Relaxed structures from a DFT study of the aqueous cleavage of the Nb-N bond of NbO(OH)2-NHNbO(OH)2 (a cluster model of the oxidised surface of a nitride of Nb) by H2O2 (keeping its O-O bond); 3 further explicit waters

They can include metastable forms and fragments. Learned potentials proposed many of the starting structures.

The reactants' complex (13 H, 1 N, 2 Nb and 11 O atoms, singlet), relaxed in B3LYP-D4 in a continuum of water:
27
pbc="F F F"
O -0.538 -1.162 -1.126
Nb -0.836 -1.438 0.563
O -2.321 -0.325 0.939
O -1.596 -3.174 0.921
N 0.459 -0.145 1.754
Nb 1.898 1.117 0.584
O 2.883 2.003 1.699
O 2.366 1.686 -1.206
O 0.21 2.203 0.375
O -0.848 2.027 -2.009
O -0.007 1.029 -2.618
O -3.28 1.207 -1.007
O 2.806 -0.67 0.466
O 1.111 -2.566 0.828
H -2.719 0.277 0.24
H -1.529 -3.919 0.302
H -0.143 0.457 2.324
H 1.704 1.455 -1.896
H -0.513 2.219 1.019
H -0.43 2.156 -1.095
H -3.788 0.668 -1.633
H 1.008 -0.701 2.418
H -2.455 1.457 -1.488
H 3.691 -0.746 0.855
H 1.9 -1.96 0.646
H -0.24 0.197 -2.123
H 1.206 -3.352 0.267

The products' complex (13 H, 1 N, 2 Nb and 11 O atoms, singlet), relaxed in B3LYP-D4 in a continuum of water:
27
pbc="F F F"
O 1.469 -0.567 3.466
Nb 0.403 0.639 2.386
O -0.589 1.465 0.639
O -1.383 0.434 3.112
N 2.082 0.584 0.836
Nb 0.303 0.021 -2.619
O 0.398 1.578 -1.805
O 1.054 0.194 -4.389
O -1.643 -0.206 -2.859
O 1.64 -1.126 -1.692
O 0.262 -1.582 -1.408
O 0.929 2.148 3.06
O -2.776 0.392 -0.368
O -0.065 -1.373 1.208
H -0.125 1.609 -0.234
H -1.997 -0.251 2.805
H 1.97 -0.09 0.065
H 1.216 -0.569 -4.968
H 1.436 -1.521 3.288
H -3.017 -0.462 0.023
H 2.962 0.354 1.307
H 2.22 1.499 0.397
H -1.984 -1.103 -3.01
H -2.438 0.172 -1.27
H 0.01 -1.439 0.212
H -1.457 1.033 0.368
H -0.882 -1.833 1.45

An intermediate (13 H, 1 N, 2 Nb and 11 O atoms, singlet), relaxed in B3LYP-D4 in a continuum of water:
27
pbc="F F F"
O -3.666 0.124 -0.933
Nb -1.948 0.05 -0.771
O -2.107 -2.005 0.116
O -0.985 -0.906 -2.157
N -1.213 0.372 1.274
Nb 0.945 -0.001 1.686
O 1.335 -0.098 3.37
O 2.406 -0.709 0.651
O 1.17 1.9 1.232
O 0.995 -2.979 1.476
O 0.058 -1.883 1.414
O 1.217 2.356 -1.395
O 1.775 -0.327 -1.952
O -1.42 1.82 -1.221
H -2.852 -2.154 0.72
H -1.395 -1.541 -2.765
H -1.384 1.354 1.516
H 2.247 -0.657 -0.337
H 1.105 2.613 1.885
H 1.779 -2.605 1.019
H 1.319 2.331 -0.408
H -1.777 -0.183 1.927
H 1.585 3.2 -1.696
H 0.852 -0.639 -2.076
H 1.681 0.649 -1.885
H -1.257 -2.176 0.646
H -0.469 2.093 -1.337

An intermediate (13 H, 1 N, 2 Nb and 11 O atoms, singlet), relaxed in B3LYP-D4 in a continuum of water:
27
pbc="F F F"
O -1.344 -1.474 -0.983
Nb -0.916 -1.79 0.68
O -2.216 -0.832 1.679
O -1.294 -3.584 1.263
N 0.539 -0.315 1.329
Nb 1.611 1.188 -0.017
O 2.649 1.795 1.231
O 2.396 2.107 -1.547
O -0.073 2.258 0.186
O -0.938 1.588 -2.235
O 0.038 0.561 -1.979
O -2.656 1.697 0.996
O 2.387 -0.588 -0.624
O 1.096 -2.62 0.175
H -2.488 0.104 1.445
H -1.603 -4.281 0.661
H 0.096 0.264 2.048
H 2.069 1.929 -2.443
H 0.024 3.115 0.631
H -0.863 2.108 -1.395
H -1.741 1.893 0.679
H 1.303 -0.802 1.811
H -3.216 1.778 0.209
H 2.864 -0.589 -1.467
H 1.702 -1.905 -0.237
H -0.519 -0.214 -1.683
H 1.091 -3.391 -0.415

An intermediate (13 H, 1 N, 2 Nb and 11 O atoms, singlet), relaxed in B3LYP-D4 in a continuum of water:
27
pbc="F F F"
O -0.059 0.058 2.826
Nb -0.131 1.289 1.599
O -0.276 2.738 -0.269
O 1.744 1.519 1.154
N -1.22 0.157 0.222
Nb -0.3 -0.923 -1.712
O -2.174 -0.547 -2.199
O 0.315 0.946 -2.097
O -0.575 -2.487 -0.625
O 1.05 -1.713 -2.92
O -0.285 -1.723 -3.508
O 1.634 -0.858 -0.456
O 0.921 -2.322 1.71
O -1.021 2.756 2.454
H -1.132 3.164 -0.432
H 2.422 1.177 1.76
H -1.724 -0.603 0.687
H 1.267 1.078 -2.227
H -0.168 -2.653 0.252
H 1.429 -2.923 2.275
H 1.564 -1.419 0.358
H -1.932 0.745 -0.22
H 1.886 0.029 -0.127
H 0.589 -1.6 2.288
H -2.451 -0.778 -3.099
H -0.08 2.175 -1.077
H -1.293 2.717 3.385

A reactant or product on its own (3 H, 1 Nb and 5 O atoms, singlet), relaxed in B3LYP-D4 in a continuum of water:
9
pbc="F F F"
O -1.498 -1.41 -0.852
Nb -0.279 -0.311 -0.327
O 1.251 -1.271 0.304
O 0.22 0.847 -1.766
O -1.118 0.715 1.138
O -0.024 1.609 1.489
H 1.33 -2.239 0.335
H -0.174 0.828 -2.654
H 0.292 1.233 2.333
